Relaxed structures: Cu(111) on Ta-ended TaN(0001) (ε-TaN structure)

The metal film is strained to fit the substrate, and the learned potential PET-MAD placed it. DFT then relaxed the substrate's upper half and the film's two nearest planes, with the rest of the film rigid.

The substrate's slab alone (27 N and 27 Ta atoms), relaxed in r2SCAN+rVV10:
54
Lattice="-7.7835 -4.4938 0 0 -8.9876 0 0 0 26.5813" pbc="T T F"
N -6.156 -10.662 5.515
Ta -5.189 -8.988 5.5
N -3.256 -8.988 5.515
N -6.156 -7.314 5.515
N -0.967 -7.314 5.515
N -3.562 -6.168 5.515
N -5.851 -4.494 5.515
Ta -2.595 -4.494 5.5
N -0.662 -4.494 5.515
N -3.561 -2.82 5.515
N -0.967 -1.675 5.515
Ta 0 0 5.5
Ta -2.595 -7.49 6.701
Ta -5.189 -5.992 6.701
Ta 0 -5.992 6.701
Ta -5.189 -2.996 6.701
Ta 0 -2.996 6.701
Ta -2.595 -1.498 6.701
N -6.208 -10.752 8.281
Ta -5.189 -8.988 8.281
N -3.151 -8.988 8.281
N -6.208 -7.223 8.281
N -1.019 -7.223 8.281
N -3.613 -6.259 8.281
N -5.746 -4.494 8.281
Ta -2.595 -4.494 8.281
N -0.557 -4.494 8.281
N -3.613 -2.729 8.281
N -1.019 -1.765 8.281
Ta 0 0 8.281
Ta -2.595 -7.49 9.713
Ta -5.189 -5.992 9.713
Ta 0 -5.992 9.713
Ta -5.189 -2.996 9.713
Ta 0 -2.996 9.713
Ta -2.595 -1.498 9.713
N -6.204 -10.745 11.166
Ta -5.189 -8.988 11.213
N -3.16 -8.988 11.165
N -6.204 -7.231 11.165
N -1.015 -7.231 11.165
N -3.609 -6.251 11.166
N -5.755 -4.494 11.165
Ta -2.595 -4.494 11.213
N -0.566 -4.494 11.165
N -3.609 -2.737 11.165
N -1.015 -1.757 11.166
Ta 0 0 11.213
Ta -2.594 -7.489 12.58
Ta -5.19 -5.991 12.58
Ta -0.001 -5.991 12.58
Ta -5.189 -2.996 12.58
Ta 0 -2.996 12.58
Ta -2.595 -1.498 12.58

The strained film alone (52 Cu atoms), relaxed in r2SCAN+rVV10:
52
Lattice="-7.7835 -4.4938 0 0 -8.9876 0 0 0 26.5813" pbc="T T F"
Cu -7.025 -11.538 14.889
Cu -2.834 -10.501 14.889
Cu -5.229 -9.81 14.889
Cu -7.624 -9.119 14.889
Cu -1.038 -8.773 14.889
Cu -3.433 -8.082 14.889
Cu -5.828 -7.39 14.889
Cu -1.637 -6.353 14.889
Cu -4.032 -5.662 14.889
Cu -6.427 -4.97 14.889
Cu -2.236 -3.933 14.889
Cu -4.63 -3.242 14.889
Cu -0.439 -2.205 14.889
Cu -7.425 -12.921 16.945
Cu -5.628 -11.193 16.945
Cu -3.832 -9.464 16.945
Cu -6.227 -8.773 16.945
Cu -2.036 -7.736 16.945
Cu -4.431 -7.045 16.945
Cu -6.826 -6.353 16.945
Cu -0.24 -6.008 16.945
Cu -2.635 -5.316 16.945
Cu -5.03 -4.625 16.945
Cu -0.838 -3.588 16.945
Cu -3.233 -2.896 16.945
Cu -1.437 -1.168 16.945
Cu -4.231 -10.847 19.001
Cu -6.626 -10.156 19.001
Cu -2.435 -9.119 19.001
Cu -4.83 -8.427 19.001
Cu -7.225 -7.736 19.001
Cu -0.639 -7.39 19.001
Cu -3.034 -6.699 19.001
Cu -5.429 -6.008 19.001
Cu -1.238 -4.97 19.001
Cu -3.633 -4.279 19.001
Cu -6.027 -3.588 19.001
Cu -1.836 -2.551 19.001
Cu -0.04 -0.822 19.001
Cu -7.025 -11.538 21.057
Cu -2.834 -10.501 21.057
Cu -5.229 -9.81 21.057
Cu -7.624 -9.119 21.057
Cu -1.038 -8.773 21.057
Cu -3.433 -8.082 21.057
Cu -5.828 -7.39 21.057
Cu -1.637 -6.353 21.057
Cu -4.032 -5.662 21.057
Cu -6.427 -4.97 21.057
Cu -2.236 -3.933 21.057
Cu -4.63 -3.242 21.057
Cu -0.439 -2.205 21.057
